Relaxed structures: I4/mmm TiAl3(112) on P63mc GaN(10-10)

3 cells of TiAl3(112) on 5 of GaN(10-10), with [11-1] along [0001]; the film is strained by +2.5% and −1.7% in the plane and −0.1% along its normal. The learned potential PET-MAD placed the film on the substrate, for up to three pairs of terminations. DFT then relaxed up to 6 Å on each side of the interface, with the rest of the substrate held and the rest of the film rigid, and the same atoms of each slab alone.

The interface (54 Al, 70 Ga, 70 N and 18 Ti atoms), relaxed in r2SCAN+rVV10:
212
Lattice="0 5.1828 0 -15.9118 0 0 0 0 44.8" pbc="T T F"
N -12.729 3.224 6.919
N -9.547 3.224 6.919
N -6.364 3.224 6.919
N -3.182 3.224 6.919
N 0 3.224 6.919
Ga -12.731 5.015 7.183
Ga -9.548 5.015 7.183
Ga -6.366 5.015 7.183
Ga -3.183 5.015 7.183
Ga -0.001 5.015 7.183
Ga -14.319 2.605 7.724
Ga -11.137 2.605 7.724
Ga -7.954 2.605 7.724
Ga -4.772 2.605 7.724
Ga -1.59 2.605 7.724
N -14.321 0.658 7.798
N -11.139 0.658 7.798
N -7.957 0.658 7.798
N -4.774 0.658 7.798
N -1.592 0.658 7.798
N -14.32 3.223 9.644
N -11.137 3.223 9.644
N -7.955 3.223 9.644
N -4.773 3.223 9.644
N -1.59 3.223 9.644
Ga -14.322 5.163 9.698
Ga -11.139 5.163 9.698
Ga -7.957 5.163 9.698
Ga -4.774 5.163 9.698
Ga -1.592 5.163 9.698
N -12.731 0.646 10.562
N -9.549 0.646 10.562
N -6.367 0.646 10.562
N -3.184 0.646 10.562
N -0.002 0.646 10.562
Ga -12.728 2.606 10.552
Ga -9.546 2.606 10.552
Ga -6.364 2.606 10.552
Ga -3.181 2.606 10.552
Ga 0.001 2.606 10.552
Ga -12.729 0 12.4
Ga -9.547 0 12.4
Ga -6.365 0 12.4
Ga -3.182 0 12.4
Ga 0 0 12.4
N -12.729 3.23 12.4
N -9.547 3.23 12.4
N -6.365 3.23 12.4
N -3.182 3.23 12.4
N 0 3.23 12.4
N -14.321 0.639 13.319
N -11.138 0.639 13.319
N -7.956 0.639 13.319
N -4.774 0.639 13.319
N -1.591 0.639 13.319
Ga -14.321 2.591 13.319
Ga -11.138 2.591 13.319
Ga -7.956 2.591 13.319
Ga -4.774 2.591 13.319
Ga -1.591 2.591 13.319
Ga -14.321 0 15.156
Ga -11.138 0 15.156
Ga -7.956 0 15.156
Ga -4.774 0 15.156
Ga -1.591 0 15.156
N -14.321 3.23 15.156
N -11.138 3.23 15.156
N -7.956 3.23 15.156
N -4.774 3.23 15.156
N -1.591 3.23 15.156
N -12.729 0.639 16.075
N -9.547 0.639 16.075
N -6.365 0.639 16.075
N -3.182 0.639 16.075
N 0 0.639 16.075
Ga -12.729 2.591 16.075
Ga -9.547 2.591 16.075
Ga -6.365 2.591 16.075
Ga -3.182 2.591 16.075
Ga 0 2.591 16.075
Ga -12.729 0 17.912
Ga -9.547 0 17.912
Ga -6.365 0 17.912
Ga -3.182 0 17.912
Ga 0 0 17.912
N -12.729 3.23 17.912
N -9.547 3.23 17.912
N -6.365 3.23 17.912
N -3.182 3.23 17.912
N 0 3.23 17.912
N -14.321 0.639 18.831
N -11.138 0.639 18.831
N -7.956 0.639 18.831
N -4.774 0.639 18.831
N -1.591 0.639 18.831
Ga -14.321 2.591 18.831
Ga -11.138 2.591 18.831
Ga -7.956 2.591 18.831
Ga -4.774 2.591 18.831
Ga -1.591 2.591 18.831
Ga -14.321 0.001 20.661
Ga -11.126 0.004 20.672
Ga -7.95 0.005 20.683
Ga -4.78 0.005 20.683
Ga -1.603 0.004 20.672
N -14.321 3.236 20.651
N -11.129 3.237 20.653
N -7.955 3.237 20.657
N -4.774 3.237 20.657
N -1.601 3.237 20.653
Ga -12.726 2.591 21.548
Ga -0.004 2.591 21.548
N -12.723 0.646 21.561
N -9.535 0.648 21.615
N -6.365 0.647 21.635
N -3.194 0.648 21.615
N -0.006 0.646 21.561
Ga -9.545 2.599 21.573
Ga -6.365 2.598 21.567
Ga -3.185 2.599 21.573
Ga -15.899 0.009 23.402
Ga -12.743 0.009 23.402
N -12.724 3.254 23.356
N -9.554 3.256 23.395
N -6.365 3.251 23.37
N -3.176 3.256 23.395
N -0.005 3.254 23.356
Ga -9.548 0.017 23.467
Ga -6.365 0.004 23.492
Ga -3.182 0.017 23.467
N -14.321 0.661 24.277
N -11.174 0.66 24.347
N -1.556 0.66 24.347
Ga -14.321 2.634 24.306
Ga -11.159 2.635 24.333
Ga -1.57 2.635 24.333
Ga -7.952 2.658 24.353
Ga -4.777 2.658 24.353
N -7.961 0.665 24.494
N -4.768 0.665 24.494
Al -14.321 0.653 26.205
Ti -11.529 0.664 26.335
Ti -1.202 0.664 26.335
Al -8.895 0.777 26.341
Al -3.836 0.777 26.34
Ti -6.365 0.685 26.448
Al -15.676 3.26 26.59
Al -12.966 3.26 26.59
Al -10.303 3.266 26.681
Al -7.653 3.346 26.724
Al -5.078 3.346 26.724
Al -2.428 3.265 26.681
Ti -14.321 4.422 28.727
Al -15.643 1.817 28.781
Al -13.001 1.817 28.781
Al -10.352 1.816 28.835
Al -7.697 1.816 28.809
Al -5.035 1.815 28.808
Al -2.38 1.816 28.836
Al -11.679 4.436 28.803
Ti -9.031 4.444 28.759
Ti -3.699 4.444 28.759
Al -1.052 4.436 28.804
Al -6.365 4.495 28.853
Al -15.641 0.35 31.076
Al -12.998 0.348 31.075
Al -10.337 0.35 31.076
Al -7.694 0.348 31.075
Al -5.033 0.35 31.076
Al -2.39 0.348 31.075
Al -14.325 2.942 31.073
Ti -11.67 2.939 31.074
Al -9.021 2.942 31.073
Ti -6.366 2.939 31.074
Al -3.717 2.942 31.073
Ti -1.062 2.939 31.074
Ti -14.322 1.462 33.352
Al -11.673 1.465 33.351
Ti -9.018 1.462 33.352
Al -6.369 1.465 33.351
Ti -3.714 1.462 33.352
Al -1.065 1.465 33.351
Al -15.65 4.054 33.353
Al -12.989 4.056 33.354
Al -10.346 4.054 33.353
Al -7.685 4.056 33.354
Al -5.042 4.054 33.353
Al -2.381 4.056 33.354
Al -14.32 0.014 35.584
Al -9.016 0.014 35.584
Al -3.712 0.014 35.584
Al -15.64 2.576 35.623
Al -13.001 2.575 35.625
Al -10.336 2.576 35.623
Al -7.697 2.575 35.625
Al -5.032 2.576 35.623
Al -2.393 2.575 35.625
Ti -11.667 5.154 35.672
Ti -6.363 5.154 35.672
Ti -1.059 5.154 35.672
Ti -14.32 3.742 37.821
Ti -9.016 3.742 37.821
Ti -3.712 3.742 37.821
Al -15.613 1.081 37.894
Al -13.027 1.078 37.896
Al -10.309 1.081 37.894
Al -7.723 1.078 37.896
Al -5.005 1.081 37.894
Al -2.419 1.078 37.896
Al -11.666 3.5 37.934
Al -6.362 3.5 37.934
Al -1.058 3.5 37.934

The strained slab of I4/mmm TiAl3(112) alone (54 Al and 18 Ti atoms), relaxed in r2SCAN+rVV10:
72
Lattice="0 5.1828 0 -15.9118 0 0 0 0 25.6" pbc="T T F"
Al -14.322 0.944 7.014
Al -9.018 0.944 7.014
Al -3.714 0.944 7.014
Al -15.688 3.366 7.098
Al -12.956 3.368 7.098
Al -10.384 3.366 7.098
Al -7.652 3.368 7.098
Al -5.08 3.366 7.098
Al -2.348 3.367 7.098
Ti -11.67 0.725 7.205
Ti -6.366 0.725 7.205
Ti -1.062 0.725 7.205
Ti -14.323 4.499 9.319
Ti -9.019 4.499 9.319
Ti -3.715 4.499 9.319
Al -15.658 1.886 9.384
Al -12.988 1.886 9.384
Al -10.354 1.886 9.384
Al -7.684 1.886 9.384
Al -5.05 1.886 9.384
Al -2.38 1.886 9.384
Al -11.67 4.45 9.418
Al -6.366 4.451 9.418
Al -1.062 4.45 9.418
Al -15.642 0.418 11.663
Al -12.999 0.416 11.662
Al -10.338 0.418 11.663
Al -7.695 0.416 11.662
Al -5.034 0.418 11.663
Al -2.391 0.416 11.662
Al -14.326 3.011 11.66
Ti -11.671 3.008 11.661
Al -9.022 3.011 11.66
Ti -6.367 3.008 11.661
Al -3.718 3.011 11.66
Ti -1.063 3.008 11.661
Ti -14.323 1.531 13.939
Al -11.674 1.534 13.938
Ti -9.019 1.531 13.939
Al -6.37 1.534 13.938
Ti -3.715 1.531 13.939
Al -1.067 1.534 13.938
Al -15.651 4.122 13.94
Al -12.99 4.125 13.941
Al -10.347 4.122 13.94
Al -7.686 4.125 13.941
Al -5.043 4.122 13.94
Al -2.382 4.125 13.941
Al -14.321 0.083 16.172
Al -9.018 0.083 16.172
Al -3.714 0.083 16.172
Al -15.641 2.644 16.21
Al -13.002 2.644 16.212
Al -10.337 2.644 16.21
Al -7.698 2.644 16.212
Al -5.033 2.644 16.21
Al -2.394 2.644 16.212
Ti -11.668 0.04 16.259
Ti -6.364 0.04 16.259
Ti -1.06 0.04 16.259
Ti -14.321 3.81 18.408
Ti -9.017 3.81 18.408
Ti -3.713 3.81 18.408
Al -15.614 1.15 18.481
Al -13.028 1.147 18.483
Al -10.31 1.15 18.481
Al -7.724 1.147 18.483
Al -5.006 1.15 18.481
Al -2.42 1.147 18.483
Al -11.667 3.569 18.521
Al -6.363 3.569 18.521
Al -1.059 3.569 18.521
